Relaxed structures from a DFT study of interstitial H in HfZrO4 (Pc); polar orthorhombic phase, Hf and Zr in alternate (001) planes

They can include metastable forms, forms that only their symmetry keeps from distorting, and reference structures, such as a clean host or a free molecule. Many lattices were held, and may come from another functional. Learned potentials proposed many of the starting structures, and made any amorphous part.

A supercell with the defect (1 H, 16 Hf, 64 O and 16 Zr atoms, charge -1), relaxed in r2SCAN:
97
Lattice="10.5309 0 -0.0159 -0.0154 5.0511 10.1562 5.2654 -10.1022 -0.008" pbc="T T T"
Hf 8.093 -6.21 0.006
Hf 13.348 -6.225 -0.02
Hf 5.476 -3.876 0.036
Hf 2.822 -1.184 -0.004
O 11.97 -5.247 1.243
O 1.428 -0.183 1.243
O 6.697 -0.19 1.232
O 9.321 0.205 1.238
O 6.737 -5.211 1.288
O 4.071 -4.861 1.27
O 9.366 -4.864 1.28
O 4.063 0.184 1.252
O 11.26 -2.872 1.729
O 8.574 -2.158 1.659
O 11.227 -7.956 1.806
O 5.951 -7.934 1.812
O 8.595 -7.241 1.8
O 13.853 -7.213 1.813
O 3.329 -2.17 1.815
O 5.974 -2.886 1.864
Zr 10.365 -6.262 2.543
Zr 5.127 -6.223 2.549
Zr 12.998 -3.87 2.512
Zr 5.124 -1.175 2.532
Zr 10.357 -1.209 2.454
Zr 2.468 1.168 2.527
Zr 7.746 1.17 2.527
Zr 7.832 -3.771 2.641
O 6.469 -5.222 3.836
O 11.726 -5.221 3.801
O 9.078 -5 3.819
O 3.833 -4.866 3.816
O 1.216 -0.236 3.799
O 6.506 -0.187 3.79
O 9.162 0.137 3.809
O 3.853 0.18 3.809
O 9.576 -2.52 3.94
O 12.443 -7.915 4.346
O 1.884 2.164 4.349
O 9.796 -7.291 4.371
O 15.07 -7.254 4.367
O 7.139 -2.836 4.445
O 12.377 -2.839 4.357
O 4.51 -2.192 4.367
Hf 8.034 -6.266 5.08
Hf 13.33 -6.23 5.064
Hf 5.419 -3.87 5.081
Hf 10.679 -3.874 5.058
Hf 2.796 -1.163 5.07
Hf 8.201 -1.194 5.138
Hf 5.451 1.135 5.062
Hf 10.689 1.125 5.066
H 10.152 -1.324 5.587
O 11.915 -5.255 6.302
O 6.663 -5.244 6.337
O 9.285 -4.839 6.327
O 14.554 -4.84 6.308
O 6.667 -0.223 6.325
O 11.977 -0.132 6.326
O 4.049 0.194 6.333
O 9.198 0.423 6.399
O 5.904 -2.916 6.936
O 11.2 -2.936 6.91
O 3.292 -2.143 6.898
O 0.688 2.186 6.882
O 5.926 2.159 6.875
O 3.31 2.903 6.911
O 8.528 2.971 6.933
O 8.518 -2.135 6.963
Zr 10.335 -1.151 7.517
Zr 10.361 -6.226 7.593
Zr 15.62 -6.233 7.58
Zr 7.709 -3.886 7.625
Zr 12.984 -3.862 7.583
Zr 5.105 -1.172 7.613
Zr 2.479 1.19 7.633
Zr 7.694 1.208 7.62
O 6.486 -5.241 8.887
O 11.741 -5.225 8.858
O 9.111 -4.871 8.883
O 14.397 -4.828 8.863
O 6.483 -0.181 8.905
O 11.755 -0.196 8.86
O 3.862 0.196 8.902
O 9.11 0.194 8.905
O 12.451 -2.871 9.446
O 9.801 -2.191 9.432
O 1.908 2.186 9.438
O 7.143 2.217 9.433
O 9.808 2.864 9.403
O 7.169 -2.857 9.458
O 4.544 -2.17 9.456
O 4.545 2.86 9.455
Hf 5.434 -3.864 10.137
Hf 10.692 -3.86 10.129
Hf 10.691 1.153 10.115
Hf 8.06 3.904 10.087

A supercell with the defect (1 H, 16 Hf, 64 O and 16 Zr atoms, charge -1), relaxed in HSE06:
97
Lattice="10.5309 0 -0.0159 -0.0154 5.0511 10.1562 5.2654 -10.1022 -0.008" pbc="T T T"
Hf 5.448 -8.911 -0.008
Hf 8.093 -6.217 0.014
Hf 13.349 -6.232 -0.011
Hf 5.478 -3.87 0.045
Hf 2.821 -1.191 0.007
O 11.986 -5.233 1.246
O 6.711 -0.177 1.24
O 9.335 0.191 1.249
O 6.751 -5.196 1.293
O 4.086 -4.874 1.276
O 9.381 -4.879 1.283
O 1.44 -0.173 1.251
O 4.076 0.172 1.259
O 11.268 -2.859 1.721
O 8.589 -2.175 1.657
O 5.963 -7.917 1.8
O 11.239 -7.938 1.792
O 8.607 -7.257 1.788
O 13.866 -7.229 1.799
O 5.985 -2.866 1.85
O 3.34 -2.187 1.803
Zr 12.994 -3.869 2.52
Zr 5.119 -1.176 2.542
Zr 10.356 -1.215 2.469
Zr 2.463 1.171 2.536
Zr 7.741 1.173 2.537
Zr 10.36 -6.264 2.551
Zr 5.123 -6.226 2.561
Zr 7.826 -3.772 2.645
O 6.452 -5.209 3.839
O 11.71 -5.21 3.801
O 9.06 -5.008 3.817
O 3.817 -4.878 3.817
O 1.202 -0.222 3.801
O 6.481 -0.164 3.786
O 9.146 0.128 3.816
O 3.834 0.168 3.812
O 9.581 -2.523 3.947
O 7.14 -7.927 4.328
O 12.434 -7.902 4.332
O 12.372 -2.83 4.339
O 9.787 -7.3 4.354
O 15.062 -7.264 4.352
O 7.133 -2.822 4.423
O 4.502 -2.2 4.352
Hf 8.033 -6.27 5.088
Hf 13.33 -6.235 5.074
Hf 5.421 -3.86 5.091
Hf 10.683 -3.872 5.068
Hf 2.793 -1.169 5.079
Hf 8.202 -1.198 5.15
Hf 5.448 1.143 5.072
Hf 10.686 1.128 5.076
H 10.157 -1.309 5.586
O 6.676 -5.232 6.345
O 11.929 -5.244 6.309
O 9.299 -4.853 6.333
O 14.568 -4.849 6.315
O 6.678 -0.21 6.331
O 11.984 -0.123 6.332
O 4.059 0.183 6.339
O 9.204 0.416 6.415
O 5.92 -2.897 6.922
O 11.217 -2.922 6.896
O 3.305 -2.16 6.885
O 8.534 -2.156 6.948
O 0.698 2.202 6.869
O 5.941 2.175 6.866
O 3.323 2.885 6.898
O 8.541 2.958 6.921
Zr 10.332 -1.153 7.521
Zr 10.357 -6.23 7.603
Zr 15.618 -6.235 7.589
Zr 7.706 -3.886 7.636
Zr 12.982 -3.861 7.593
Zr 5.102 -1.172 7.62
Zr 2.474 1.192 7.643
Zr 7.696 1.21 7.627
O 6.47 -5.228 8.89
O 11.727 -5.215 8.862
O 9.095 -4.886 8.885
O 14.381 -4.843 8.869
O 6.469 -0.168 8.906
O 11.738 -0.182 8.86
O 3.844 0.182 8.902
O 9.096 0.181 8.91
O 12.444 -2.861 9.431
O 7.16 -2.849 9.444
O 4.536 -2.182 9.439
O 9.793 -2.204 9.414
O 1.899 2.197 9.423
O 7.137 2.227 9.422
O 4.536 2.848 9.44
O 9.8 2.852 9.388
Hf 10.692 -3.854 10.138
Hf 10.689 1.156 10.123
Hf 8.059 3.898 10.102

A supercell with the defect (1 H, 16 Hf, 64 O and 16 Zr atoms, charge -1), relaxed in PBEsol:
97
Lattice="10.5309 0 -0.0159 -0.0154 5.0511 10.1562 5.2654 -10.1022 -0.008" pbc="T T T"
Hf 8.093 -6.211 0.007
Hf 13.348 -6.226 -0.021
Hf 5.473 -3.876 0.037
Hf 2.822 -1.184 -0.004
O 6.696 -0.19 1.241
O 9.319 0.204 1.243
O 6.738 -5.207 1.298
O 11.969 -5.246 1.252
O 4.07 -4.865 1.28
O 9.365 -4.865 1.287
O 1.427 -0.183 1.251
O 4.062 0.184 1.26
O 11.261 -2.872 1.733
O 8.577 -2.161 1.661
O 11.23 -7.951 1.801
O 5.957 -7.93 1.806
O 8.6 -7.245 1.797
O 13.857 -7.218 1.809
O 3.334 -2.175 1.812
O 5.976 -2.882 1.86
Zr 10.364 -6.258 2.541
Zr 12.996 -3.873 2.514
Zr 5.121 -1.174 2.533
Zr 10.352 -1.208 2.453
Zr 2.465 1.167 2.528
Zr 7.741 1.169 2.526
Zr 5.123 -6.227 2.551
Zr 7.825 -3.774 2.635
O 6.469 -5.227 3.84
O 11.727 -5.226 3.806
O 9.08 -4.993 3.822
O 3.833 -4.868 3.821
O 1.215 -0.242 3.801
O 6.503 -0.188 3.795
O 9.158 0.142 3.808
O 3.851 0.179 3.813
O 9.582 -2.508 3.949
O 12.441 -7.918 4.341
O 12.383 -2.846 4.349
O 1.883 2.157 4.346
O 9.794 -7.289 4.362
O 15.07 -7.258 4.363
O 7.141 -2.838 4.433
O 4.511 -2.191 4.36
Hf 8.035 -6.269 5.077
Hf 13.333 -6.235 5.066
Hf 5.422 -3.871 5.08
Hf 10.68 -3.878 5.056
Hf 2.797 -1.167 5.07
Hf 8.201 -1.192 5.134
Hf 5.449 1.135 5.06
Hf 10.688 1.11 5.068
H 10.167 -1.286 5.565
O 11.917 -5.254 6.313
O 6.664 -5.244 6.345
O 9.287 -4.844 6.335
O 14.556 -4.842 6.316
O 6.663 -0.223 6.335
O 11.979 -0.134 6.338
O 4.047 0.193 6.342
O 9.192 0.424 6.413
O 5.913 -2.91 6.93
O 11.207 -2.922 6.894
O 3.301 -2.15 6.895
O 8.533 -2.145 6.946
O 0.69 2.186 6.883
O 5.928 2.165 6.87
O 3.314 2.899 6.907
O 8.532 2.966 6.934
Zr 10.332 -1.142 7.517
Zr 10.358 -6.224 7.594
Zr 15.618 -6.234 7.58
Zr 7.707 -3.887 7.621
Zr 12.98 -3.864 7.582
Zr 5.102 -1.172 7.612
Zr 2.476 1.191 7.634
Zr 7.683 1.206 7.621
O 6.485 -5.241 8.89
O 11.737 -5.223 8.863
O 9.108 -4.87 8.887
O 14.395 -4.827 8.865
O 6.479 -0.181 8.911
O 11.752 -0.196 8.865
O 3.859 0.197 8.907
O 9.107 0.195 8.909
O 7.168 -2.857 9.447
O 12.449 -2.872 9.437
O 4.542 -2.169 9.45
O 9.798 -2.19 9.42
O 1.907 2.184 9.435
O 7.141 2.216 9.431
O 4.543 2.861 9.448
O 9.808 2.868 9.403
Hf 5.435 -3.865 10.135
Hf 10.691 -3.858 10.128
Hf 10.691 1.154 10.116
Hf 8.06 3.906 10.087

A supercell with the defect (1 H, 16 Hf, 64 O and 16 Zr atoms, charge -1), relaxed in RPBE:
97
Lattice="10.5309 0 -0.0159 -0.0154 5.0511 10.1562 5.2654 -10.1022 -0.008" pbc="T T T"
Hf 8.092 -6.209 -0.002
Hf 5.473 -3.879 0.027
O 11.95 -5.264 1.243
O 1.413 -0.195 1.239
O 6.68 -0.205 1.229
O 4.047 0.196 1.249
O 9.303 0.219 1.23
O 6.721 -5.223 1.288
O 4.052 -4.85 1.268
O 9.347 -4.85 1.279
O 11.252 -2.882 1.744
O 8.561 -2.149 1.666
O 11.214 -7.971 1.826
O 5.94 -7.946 1.83
O 8.584 -7.232 1.82
O 13.841 -7.203 1.834
O 3.321 -2.16 1.835
O 5.962 -2.901 1.885
Zr 10.351 -1.203 2.438
Zr 10.363 -6.259 2.533
Zr 5.123 -6.221 2.539
Zr 12.993 -3.875 2.502
Zr 5.123 -1.172 2.522
Zr 2.464 1.163 2.516
Zr 7.741 1.163 2.516
Zr 7.828 -3.777 2.628
O 6.481 -5.241 3.826
O 11.738 -5.237 3.794
O 9.091 -4.986 3.813
O 3.844 -4.851 3.807
O 1.224 -0.259 3.79
O 6.525 -0.213 3.786
O 3.866 0.195 3.799
O 9.173 0.151 3.795
O 9.586 -2.503 3.937
O 9.816 -7.271 4.387
O 15.09 -7.234 4.384
O 12.397 -2.861 4.371
O 4.53 -2.17 4.382
O 1.905 2.138 4.363
O 7.197 2.163 4.367
O 7.158 -2.861 4.46
Hf 10.677 -3.873 5.049
Hf 8.036 -6.268 5.07
Hf 13.33 -6.231 5.053
Hf 5.42 -3.874 5.069
Hf 2.798 -1.163 5.062
Hf 8.205 -1.193 5.128
Hf 5.454 1.129 5.051
Hf 10.691 1.118 5.057
H 10.159 -1.318 5.58
O 6.648 -5.256 6.333
O 11.9 -5.267 6.3
O 9.269 -4.827 6.324
O 14.538 -4.828 6.303
O 6.652 -0.236 6.325
O 11.968 -0.142 6.328
O 4.036 0.207 6.332
O 9.185 0.432 6.389
O 11.188 -2.939 6.922
O 3.282 -2.132 6.92
O 5.912 2.15 6.891
O 0.678 2.173 6.904
O 3.297 2.916 6.931
O 5.894 -2.926 6.955
O 8.512 -2.124 6.977
O 8.515 2.981 6.954
Zr 10.332 -1.141 7.512
Zr 10.357 -6.221 7.581
Zr 15.616 -6.23 7.568
Zr 7.706 -3.889 7.61
Zr 12.979 -3.865 7.57
Zr 5.102 -1.168 7.603
Zr 2.477 1.188 7.625
Zr 7.684 1.206 7.613
O 11.748 -5.238 8.848
O 14.408 -4.81 8.85
O 6.499 -5.258 8.876
O 9.121 -4.853 8.874
O 6.492 -0.197 8.899
O 11.766 -0.213 8.854
O 3.874 0.213 8.895
O 9.119 0.209 8.893
O 9.819 -2.168 9.448
O 7.159 2.196 9.445
O 9.827 2.886 9.416
O 7.188 -2.878 9.47
O 12.468 -2.892 9.459
O 4.562 -2.148 9.473
O 1.927 2.162 9.455
O 4.563 2.881 9.468
Hf 5.436 -3.865 10.125
Hf 10.69 -3.862 10.12
Hf 13.331 -1.173 10.127
Hf 10.691 1.152 10.107
Hf 2.807 3.868 10.142
Hf 8.06 3.907 10.072
